Relaxed structures: P-4m2 InGaSb2(100) [zincblende (110)] on P42/mnm MgF2(110)

2 cells of InGaSb2(100) on 3 of MgF2(110), with [001] along [1-10]; the film is strained by +2.1% and +1.5% in the plane and −1.1% along its normal. The learned potential PET-MAD placed the film on the substrate, for up to three pairs of terminations. DFT then relaxed up to 6 Å on each side of the interface, with the rest of the substrate held and the rest of the film rigid, and the same atoms of each slab alone.

The interface (72 F, 10 Ga, 10 In, 36 Mg and 20 Sb atoms), relaxed in r2SCAN+rVV10:
148
Lattice="0 6.4861 0 -9.08 0 0 0 0 53.76" pbc="T T F"
F -6.056 0.006 6.529
F -3.029 0.006 6.529
F -0.003 0.006 6.529
Mg -7.568 0.001 7.679
Mg -4.542 0.001 7.679
Mg -1.515 0.001 7.679
F -7.565 2.018 7.727
F -4.538 2.018 7.727
F -1.512 2.018 7.727
F -7.565 4.469 7.715
F -4.538 4.469 7.715
F -1.511 4.469 7.715
Mg -9.078 3.244 7.934
Mg -6.052 3.244 7.934
Mg -3.025 3.244 7.934
F -6.055 6.482 9.085
F -3.029 6.482 9.085
F -0.002 6.482 9.085
F -6.053 3.248 9.841
F -3.027 3.248 9.841
F 0 3.248 9.841
Mg -6.053 0 11.058
Mg -3.026 0 11.058
Mg 0 0 11.058
F -7.566 1.288 11.091
F -4.54 1.288 11.091
F -1.513 1.288 11.091
Mg -7.567 3.245 11.138
Mg -4.54 3.245 11.138
Mg -1.513 3.245 11.138
F -7.566 5.201 11.096
F -4.539 5.201 11.096
F -1.513 5.201 11.096
F -6.053 3.243 12.389
F -3.027 3.243 12.389
F 0 3.243 12.389
F -6.053 0 13.072
F -3.027 0 13.072
F 0 0 13.072
Mg -7.567 0 14.352
Mg -4.54 0 14.352
Mg -1.513 0 14.352
F -7.567 1.963 14.352
F -4.54 1.963 14.352
F -1.513 1.963 14.352
Mg -6.053 3.243 14.352
Mg -3.027 3.243 14.352
Mg 0 3.243 14.352
F -7.567 4.523 14.352
F -4.54 4.523 14.352
F -1.513 4.523 14.352
F -6.053 0 15.632
F -3.027 0 15.632
F 0 0 15.632
F -6.053 3.243 16.315
F -3.027 3.243 16.315
F 0 3.243 16.315
Mg -6.053 0 17.595
Mg -3.027 0 17.595
Mg 0 0 17.595
F -7.567 1.28 17.595
F -4.54 1.28 17.595
F -1.513 1.28 17.595
Mg -7.567 3.243 17.595
Mg -4.54 3.243 17.595
Mg -1.513 3.243 17.595
F -7.567 5.206 17.595
F -4.54 5.206 17.595
F -1.513 5.206 17.595
F -6.053 3.243 18.875
F -3.027 3.243 18.875
F 0 3.243 18.875
F -6.053 0 19.558
F -3.027 0 19.558
F 0 0 19.558
Mg 0 3.244 20.848
F -7.566 4.523 20.837
F -4.54 4.522 20.84
F -1.514 4.523 20.838
Mg -7.574 6.483 20.842
Mg -4.54 6.483 20.82
Mg -1.506 6.483 20.843
F -7.565 1.959 20.861
F -4.54 1.96 20.864
F -1.515 1.959 20.861
Mg -6.052 3.245 20.87
Mg -3.028 3.245 20.87
F -6.052 6.463 22.107
F -3.028 6.463 22.109
F 0 6.466 22.159
F 0.001 3.282 22.806
F -6.051 3.284 22.855
F -3.027 3.284 22.855
Mg -6.035 0.008 24.04
Mg -3.044 0.009 24.045
F -4.54 1.286 24.01
F -7.531 1.276 24.096
F -1.546 1.276 24.099
Mg -7.586 3.269 24.148
Mg -1.492 3.27 24.147
F -4.54 5.213 24.112
Mg -9.079 0.007 24.15
Mg -4.538 3.247 24.203
F -7.526 5.249 24.185
F -1.551 5.25 24.186
F -6.097 3.171 25.445
F -2.979 3.173 25.445
F 0 3.274 25.352
Sb -4.522 0.36 27.11
Sb -9.065 0.546 27.101
In -6.718 2.076 27.455
In -2.33 2.08 27.456
Ga -9.062 5.592 29.313
Sb -6.787 4.115 29.352
Sb -2.257 4.116 29.354
Ga -4.522 5.575 29.414
In -6.809 2.314 31.544
In -2.233 2.313 31.545
Sb -9.061 0.59 31.554
Sb -4.521 0.631 31.587
Sb -6.79 4.068 33.756
Sb -2.25 4.068 33.756
Ga -9.06 5.553 33.757
Ga -4.52 5.553 33.757
Sb -9.06 0.602 35.955
Sb -4.52 0.602 35.955
In -6.79 2.302 35.955
In -2.25 2.302 35.955
Sb -6.79 4.068 38.154
Sb -2.25 4.068 38.154
Ga -9.06 5.553 38.154
Ga -4.52 5.553 38.154
Sb -9.06 0.602 40.352
Sb -4.52 0.602 40.352
In -6.79 2.302 40.352
In -2.25 2.302 40.352
Sb -6.79 4.068 42.551
Sb -2.25 4.068 42.551
Ga -9.06 5.553 42.551
Ga -4.52 5.553 42.551
Sb -9.06 0.666 44.698
Sb -4.52 0.666 44.698
In -6.786 2.377 44.846
In -2.246 2.377 44.846
Ga -9.063 5.127 46.388
Ga -4.523 5.127 46.388
Sb -6.793 3.942 47.229
Sb -2.253 3.942 47.229

The strained slab of P-4m2 InGaSb2(100) [zincblende (110)] alone (10 Ga, 10 In and 20 Sb atoms), relaxed in r2SCAN+rVV10:
40
Lattice="0 6.4861 0 -9.08 0 0 0 0 33.6" pbc="T T F"
Sb -9.06 0.389 6.676
Sb -4.521 0.389 6.675
In -6.791 1.857 7.397
In -2.251 1.857 7.397
Sb -6.787 4.105 9.04
Sb -2.247 4.105 9.04
Ga -9.057 5.597 9.014
Ga -4.517 5.598 9.014
In -6.787 2.306 11.249
In -2.247 2.306 11.249
Sb -9.057 0.594 11.257
Sb -4.517 0.594 11.257
Sb -6.788 4.066 13.453
Sb -2.248 4.066 13.453
Ga -9.058 5.551 13.453
Ga -4.518 5.551 13.453
Sb -9.058 0.6 15.652
Sb -4.518 0.6 15.652
In -6.788 2.3 15.652
In -2.248 2.3 15.652
Sb -6.788 4.066 17.85
Sb -2.248 4.066 17.85
Ga -9.058 5.551 17.851
Ga -4.518 5.551 17.851
Sb -9.058 0.6 20.049
Sb -4.518 0.6 20.049
In -6.788 2.3 20.049
In -2.248 2.3 20.049
Sb -6.788 4.066 22.248
Sb -2.248 4.066 22.248
Ga -9.058 5.551 22.248
Ga -4.518 5.551 22.248
Sb -9.058 0.663 24.395
Sb -4.518 0.663 24.395
In -6.784 2.375 24.543
In -2.244 2.375 24.543
Ga -9.061 5.125 26.085
Ga -4.521 5.125 26.085
Sb -6.791 3.94 26.926
Sb -2.251 3.94 26.926

The interface (72 F, 10 Ga, 10 In, 36 Mg and 20 Sb atoms), relaxed in r2SCAN+rVV10:
148
Lattice="0 6.4861 0 -9.08 0 0 0 0 53.76" pbc="T T F"
F -6.056 0.006 6.607
F -3.029 0.006 6.607
F -0.003 0.006 6.607
Mg -7.568 0.001 7.757
Mg -4.542 0.001 7.757
Mg -1.515 0.001 7.757
F -7.565 2.018 7.805
F -4.538 2.018 7.805
F -1.512 2.018 7.805
F -7.565 4.469 7.794
F -4.538 4.469 7.794
F -1.511 4.469 7.794
Mg -9.078 3.244 8.012
Mg -6.052 3.244 8.012
Mg -3.025 3.244 8.012
F -6.055 6.482 9.163
F -3.029 6.482 9.163
F -0.002 6.482 9.163
F -6.053 3.248 9.92
F -3.027 3.248 9.92
F 0 3.248 9.92
Mg -6.053 0 11.136
Mg -3.026 0 11.136
Mg 0 0 11.136
F -7.566 1.288 11.169
F -4.54 1.288 11.169
F -1.513 1.288 11.169
Mg -7.567 3.245 11.217
Mg -4.54 3.245 11.217
Mg -1.513 3.245 11.217
F -7.566 5.201 11.174
F -4.539 5.201 11.174
F -1.513 5.201 11.174
F -6.053 3.243 12.467
F -3.027 3.243 12.467
F 0 3.243 12.467
F -6.053 0 13.151
F -3.027 0 13.151
F 0 0 13.151
Mg -7.567 0 14.431
Mg -4.54 0 14.431
Mg -1.513 0 14.431
F -7.567 1.963 14.431
F -4.54 1.963 14.431
F -1.513 1.963 14.431
Mg -6.053 3.243 14.431
Mg -3.027 3.243 14.431
Mg 0 3.243 14.431
F -7.567 4.523 14.431
F -4.54 4.523 14.431
F -1.513 4.523 14.431
F -6.053 0 15.71
F -3.027 0 15.71
F 0 0 15.71
F -6.053 3.243 16.394
F -3.027 3.243 16.394
F 0 3.243 16.394
Mg -6.053 0 17.674
Mg -3.027 0 17.674
Mg 0 0 17.674
F -7.567 1.28 17.674
F -4.54 1.28 17.674
F -1.513 1.28 17.674
Mg -7.567 3.243 17.674
Mg -4.54 3.243 17.674
Mg -1.513 3.243 17.674
F -7.567 5.206 17.674
F -4.54 5.206 17.674
F -1.513 5.206 17.674
F -6.053 3.243 18.953
F -3.027 3.243 18.953
F 0 3.243 18.953
F -6.053 0 19.637
F -3.027 0 19.637
F 0 0 19.637
Mg -3.027 3.242 20.931
F -7.567 4.517 20.913
F -4.543 4.519 20.91
F -1.511 4.519 20.91
Mg -7.567 6.478 20.894
Mg -4.535 6.478 20.914
Mg -1.518 6.478 20.916
F -7.567 1.958 20.956
F -4.544 1.956 20.952
F -1.51 1.956 20.952
Mg -9.078 3.244 20.96
Mg -6.056 3.245 20.961
F -9.077 6.442 22.178
F -6.057 6.442 22.175
F -3.027 6.448 22.222
F -3.027 3.308 22.89
F -9.074 3.311 22.96
F -6.062 3.311 22.961
F -7.566 1.304 24.019
Mg -9.059 0.023 24.108
Mg -6.075 0.022 24.101
F -4.581 1.292 24.109
F -1.475 1.292 24.114
Mg -3.028 0.017 24.194
Mg -4.521 3.279 24.238
Mg -1.534 3.28 24.239
F -7.566 5.212 24.215
Mg -7.569 3.248 24.32
F -4.592 5.261 24.282
F -1.464 5.262 24.283
F -3.028 3.31 25.434
F -5.985 3.123 25.59
F -0.072 3.126 25.588
Sb -3.044 0.714 27.027
Sb -7.588 0.478 27.078
Ga -5.413 2.001 27.44
Ga -0.678 2.001 27.449
In -3.049 5.478 29.242
Sb -5.319 3.779 29.408
Sb -0.776 3.783 29.411
In -7.587 5.445 29.421
Sb -3.049 0.68 31.535
Sb -7.588 0.745 31.586
Ga -5.294 2.198 31.582
Ga -0.803 2.198 31.583
Sb -5.32 3.743 33.772
Sb -0.78 3.743 33.772
In -7.59 5.443 33.772
In -3.05 5.443 33.772
Sb -7.59 0.723 35.971
Sb -3.05 0.723 35.971
Ga -5.32 2.208 35.971
Ga -0.78 2.208 35.971
Sb -5.32 3.743 38.169
Sb -0.78 3.743 38.169
In -7.59 5.443 38.169
In -3.05 5.443 38.169
Sb -7.59 0.723 40.368
Sb -3.05 0.723 40.368
Ga -5.32 2.208 40.368
Ga -0.78 2.208 40.368
Sb -5.32 3.743 42.567
Sb -0.78 3.743 42.567
In -7.59 5.443 42.567
In -3.05 5.443 42.567
Sb -7.586 0.768 44.769
Sb -3.046 0.768 44.769
Ga -5.314 2.251 44.813
Ga -0.774 2.251 44.813
In -7.598 4.997 46.409
In -3.058 4.997 46.409
Sb -5.328 3.55 47.151
Sb -0.788 3.55 47.151

The strained slab of P-4m2 InGaSb2(100) [zincblende (110)] alone (10 Ga, 10 In and 20 Sb atoms), relaxed in r2SCAN+rVV10:
40
Lattice="0 6.4861 0 -9.08 0 0 0 0 33.6" pbc="T T F"
Sb -7.599 0.577 6.653
Sb -3.06 0.577 6.652
Ga -5.33 1.745 7.51
Ga -0.79 1.746 7.509
In -7.597 5.48 9.027
In -3.057 5.481 9.027
Sb -5.328 3.774 9.212
Sb -0.788 3.774 9.211
Sb -7.6 0.691 11.32
Sb -3.06 0.691 11.32
Ga -5.329 2.189 11.386
Ga -0.789 2.189 11.386
Sb -5.333 3.742 13.558
Sb -0.793 3.742 13.558
In -7.602 5.442 13.558
In -3.062 5.442 13.558
Sb -7.603 0.721 15.757
Sb -3.063 0.721 15.757
Ga -5.332 2.207 15.757
Ga -0.792 2.207 15.757
Sb -5.333 3.742 17.956
Sb -0.793 3.742 17.956
In -7.602 5.442 17.956
In -3.062 5.442 17.956
Sb -7.603 0.721 20.154
Sb -3.063 0.721 20.154
Ga -5.332 2.207 20.154
Ga -0.792 2.207 20.154
Sb -5.333 3.742 22.353
Sb -0.793 3.742 22.353
In -7.602 5.442 22.353
In -3.062 5.442 22.353
Sb -7.599 0.766 24.555
Sb -3.059 0.766 24.555
Ga -5.327 2.249 24.599
Ga -0.786 2.249 24.599
In -7.61 4.995 26.196
In -3.071 4.995 26.196
Sb -5.341 3.548 26.938
Sb -0.801 3.548 26.938
